Relaxed surfaces of Bi2GeTe4 (R-3m)

Miller indices refer to the conventional cell with roughly a = 4.3 Å, c = 40.9 Å. A slab's termination, or an adsorbate's site, needn't be the most stable one. Unless it was free, the lattice is the bulk crystal's, which may come from another functional.

A (0001) slab with H added as an adsorbate (6 Bi, 3 Ge, 1 H and 12 Te atoms), relaxed in r2SCAN+rVV10 with the first 12 atoms held:
22
Lattice="0 7.5091 0 -6.5031 3.7546 0 0 0 25.4229" pbc="T T F"
Te 0 0 5.985
Te -2.168 3.755 5.985
Te -4.335 7.509 5.985
Bi -4.335 2.503 7.716
Bi 0 2.503 7.716
Bi -2.168 6.258 7.716
Te -2.168 1.252 9.81
Te -4.335 5.006 9.81
Te 0 5.006 9.81
Ge 0 0 11.461
Ge -2.168 3.755 11.461
Ge -4.335 7.509 11.461
H -5.373 3.11 12.457
Te -6.388 6.155 13.14
Te -2.013 6.207 13.145
Te -3.85 9.73 13.372
Bi -6.297 8.656 15.248
Bi -4.14 4.882 15.252
Bi -1.871 1.083 15.429
Te -1.952 3.681 17.003
Te -4.157 7.358 17.003
Te -6.111 3.53 17.099

A (0001) slab with H added as an adsorbate (6 Bi, 3 Ge, 1 H and 12 Te atoms, net moment 1 μB), relaxed in r2SCAN+rVV10 with the first 12 atoms held:
22
Lattice="0 7.5091 0 -6.5031 3.7546 0 0 0 25.4229" pbc="T T F"
Te 0 0 5.985
Te -2.168 3.755 5.985
Te -4.335 7.509 5.985
Bi -4.335 2.503 7.716
Bi 0 2.503 7.716
Bi -2.168 6.258 7.716
Te -2.168 1.252 9.81
Te -4.335 5.006 9.81
Te 0 5.006 9.81
Ge 0 0 11.461
Ge -2.168 3.755 11.461
Ge -4.335 7.509 11.461
Te -4.34 2.518 13.129
Te -2.154 6.246 13.132
Te -6.471 6.276 13.091
Bi -2.146 1.27 15.171
Bi -4.372 4.966 15.212
Bi -0.057 4.999 15.211
Te -2.219 3.728 16.927
Te -0.049 7.478 16.925
Te -4.567 7.372 17.195
H -5.895 6.609 17.936

A (0001) slab with H added as an adsorbate (6 Bi, 3 Ge, 1 H and 12 Te atoms), relaxed in r2SCAN+rVV10 with the first 12 atoms held:
22
Lattice="0 7.5091 0 -6.5031 3.7546 0 0 0 25.4229" pbc="T T F"
Te 0 0 5.985
Te -2.168 3.755 5.985
Te -4.335 7.509 5.985
Bi -4.335 2.503 7.716
Bi 0 2.503 7.716
Bi -2.168 6.258 7.716
Te -2.168 1.252 9.81
Te -4.335 5.006 9.81
Te 0 5.006 9.81
Ge 0 0 11.461
Ge -2.168 3.755 11.461
Ge -4.335 7.509 11.461
Te -4.333 2.534 13.035
Te -6.475 6.244 13.036
Te -2.196 6.241 13.033
Bi -2.168 1.253 15.111
Bi -6.502 8.76 15.111
Bi -4.342 5.002 16.434
Te -1.738 3.503 17.034
Te -0.436 7.257 17.035
Te -4.338 8.007 17.035
H -4.341 5.003 18.234

A (0001) slab (6 Bi, 3 Ge and 12 Te atoms), relaxed in r2SCAN+rVV10 with the first 12 atoms held:
21
Lattice="0 7.5091 0 -6.5031 3.7546 0 0 0 25.4229" pbc="T T F"
Te 0 0 5.985
Te -2.168 3.755 5.985
Te -4.335 7.509 5.985
Bi -4.335 2.503 7.716
Bi 0 2.503 7.716
Bi -2.168 6.258 7.716
Te -2.168 1.252 9.81
Te -4.335 5.006 9.81
Te 0 5.006 9.81
Ge 0 0 11.461
Ge -2.168 3.755 11.461
Ge -4.335 7.509 11.461
Te -4.336 2.503 13.114
Te -0.007 2.499 13.12
Te -2.168 6.257 13.114
Bi -2.165 1.255 15.203
Bi -4.335 5.009 15.222
Bi -6.502 8.762 15.221
Te -2.169 3.752 16.946
Te -4.336 7.51 16.946
Te -0.004 7.51 16.946
